Relaxed point defects in ZrNbGa6 (P4/mmm)

Each is one defect in a periodic cell, named by the atoms that it adds and removes. Nearby atoms may have rearranged, and its site needn't be the most stable one. Unless it was free, the lattice is the bulk crystal's, which may come from another functional.

One interstitial N atom (Ga48NNb8Zr8), relaxed in r2SCAN with the lattice free:
65
Lattice="-7.6645 -7.7073 0 7.6645 0 -8.9861 15.3289 -15.4147 -17.9722" pbc="T T T"
Ga 19.173 -15.418 -22.502
Nb 13.405 -17.326 -22.445
Ga 15.331 -13.49 -20.398
Ga 11.513 -21.197 -20.308
Ga 11.499 -17.344 -20.254
Ga 15.331 -17.342 -20.255
Ga 13.415 -15.422 -20.282
Ga 17.248 -15.422 -20.282
Ga 17.248 -11.559 -20.282
Ga 13.401 -19.263 -20.249
Ga 9.544 -21.197 -18.168
Ga 13.454 -13.49 -18.168
Zr 11.449 -19.283 -17.968
Zr 7.667 -19.159 -17.954
Ga 9.616 -17.287 -17.979
Zr 7.667 -15.402 -17.958
Zr 11.549 -15.404 -17.968
Zr 11.549 -11.576 -17.968
N 7.667 -21.197 -17.325
Ga 7.667 -17.35 -15.661
Ga 5.743 -15.406 -15.688
Ga 9.59 -15.406 -15.688
Ga 7.667 -13.49 -15.694
Ga 11.525 -13.49 -15.696
Ga 9.59 -11.574 -15.688
Ga 11.499 -9.636 -15.679
Ga 5.726 -19.216 -15.642
Ga 7.667 -15.413 -13.53
Nb 5.739 -13.49 -13.491
Nb 9.595 -13.49 -13.491
Ga 7.667 -11.567 -13.53
Ga 11.508 -11.563 -13.516
Nb 5.741 -9.654 -13.459
Nb 9.593 -9.654 -13.459
Ga 11.49 -7.71 -13.516
Ga 7.667 -7.749 -13.393
Ga 3.821 -13.49 -11.322
Ga 5.75 -11.559 -11.296
Ga 3.835 -9.636 -11.268
Ga 7.667 -9.638 -11.269
Ga 5.737 -7.717 -11.263
Ga 9.597 -7.717 -11.263
Ga 7.667 -5.783 -11.265
Ga 9.597 -3.849 -11.263
Ga 1.948 -13.49 -9.028
Zr 0.002 -11.579 -8.971
Ga 1.952 -9.694 -8.993
Ga 5.717 -9.579 -8.993
Zr 0.002 -7.821 -8.968
Zr 3.785 -7.697 -8.982
Ga 5.722 -5.783 -9.028
Ga 5.717 -1.986 -8.993
Ga -1.921 -11.574 -6.702
Ga 0.002 -9.63 -6.675
Ga -1.939 -7.765 -6.656
Ga 1.944 -7.765 -6.656
Ga 3.808 -5.783 -6.71
Ga 1.944 -3.801 -6.656
Ga 3.835 -1.929 -6.693
Ga 0.002 -5.783 -6.424
Nb -1.907 -5.783 -4.505
Nb 1.912 -5.783 -4.505
Ga 3.826 -3.855 -4.53
Nb 1.928 -1.911 -4.472
Ga 0.002 -3.816 -4.407

One Nb vacancy (Ga48Nb7Zr8), relaxed in r2SCAN:
63
Lattice="-7.6593 -7.6593 0 0 7.6593 8.944 -15.3186 15.3186 17.8881" pbc="T T T"
Ga -1.915 -1.915 0
Ga -11.482 -3.823 4.472
Nb -9.574 -1.915 4.472
Ga -7.666 -0.007 4.472
Nb -5.744 1.915 4.472
Ga -11.478 -1.92 6.655
Ga -7.67 -1.91 6.655
Ga -9.569 -0.01 6.655
Ga -5.744 -0.002 6.669
Ga -7.662 1.915 6.669
Ga -3.827 1.915 6.669
Ga -5.744 3.832 6.669
Ga -1.92 3.84 6.655
Zr -11.497 0.008 8.919
Ga -9.574 1.915 8.944
Ga -9.574 5.744 8.944
Ga -5.744 5.744 8.944
Zr -7.651 3.821 8.969
Ga -13.404 3.832 11.219
Ga -9.579 3.84 11.233
Ga -11.478 5.74 11.233
Ga -7.67 5.749 11.233
Ga -9.569 7.649 11.233
Ga -5.744 7.657 11.219
Ga -7.662 9.574 11.219
Ga -3.827 9.574 11.219
Ga -15.325 3.836 13.416
Nb -17.233 5.744 13.416
Nb -13.404 5.756 13.416
Ga -15.212 7.766 13.416
Ga -11.596 7.766 13.416
Nb -9.586 9.574 13.416
Ga -11.596 11.382 13.416
Ga -19.138 5.749 15.599
Ga -15.329 5.74 15.599
Ga -17.238 7.649 15.599
Ga -13.404 7.619 15.589
Ga -15.359 9.574 15.589
Ga -11.449 9.574 15.589
Ga -13.404 11.529 15.589
Ga -9.569 11.499 15.599
Ga -13.404 9.574 17.806
Zr -15.31 7.668 17.863
Ga -17.233 9.574 17.888
Zr -19.157 11.481 17.913
Zr -15.31 11.481 17.863
Zr -11.497 11.481 17.863
Ga -13.404 13.404 17.888
Zr -15.31 15.327 17.913
Zr -11.497 15.327 17.913
Ga -21.063 9.574 17.97
Ga -21.063 11.529 20.188
Ga -17.229 11.499 20.177
Ga -19.138 13.409 20.177
Ga -15.329 13.399 20.177
Ga -17.238 15.308 20.177
Ga -13.404 15.278 20.188
Ga -15.359 17.233 20.188
Ga -11.449 17.233 20.188
Nb -21.063 13.392 22.36
Ga -19.142 15.312 22.36
Nb -17.222 17.233 22.36
Ga -15.212 19.041 22.36
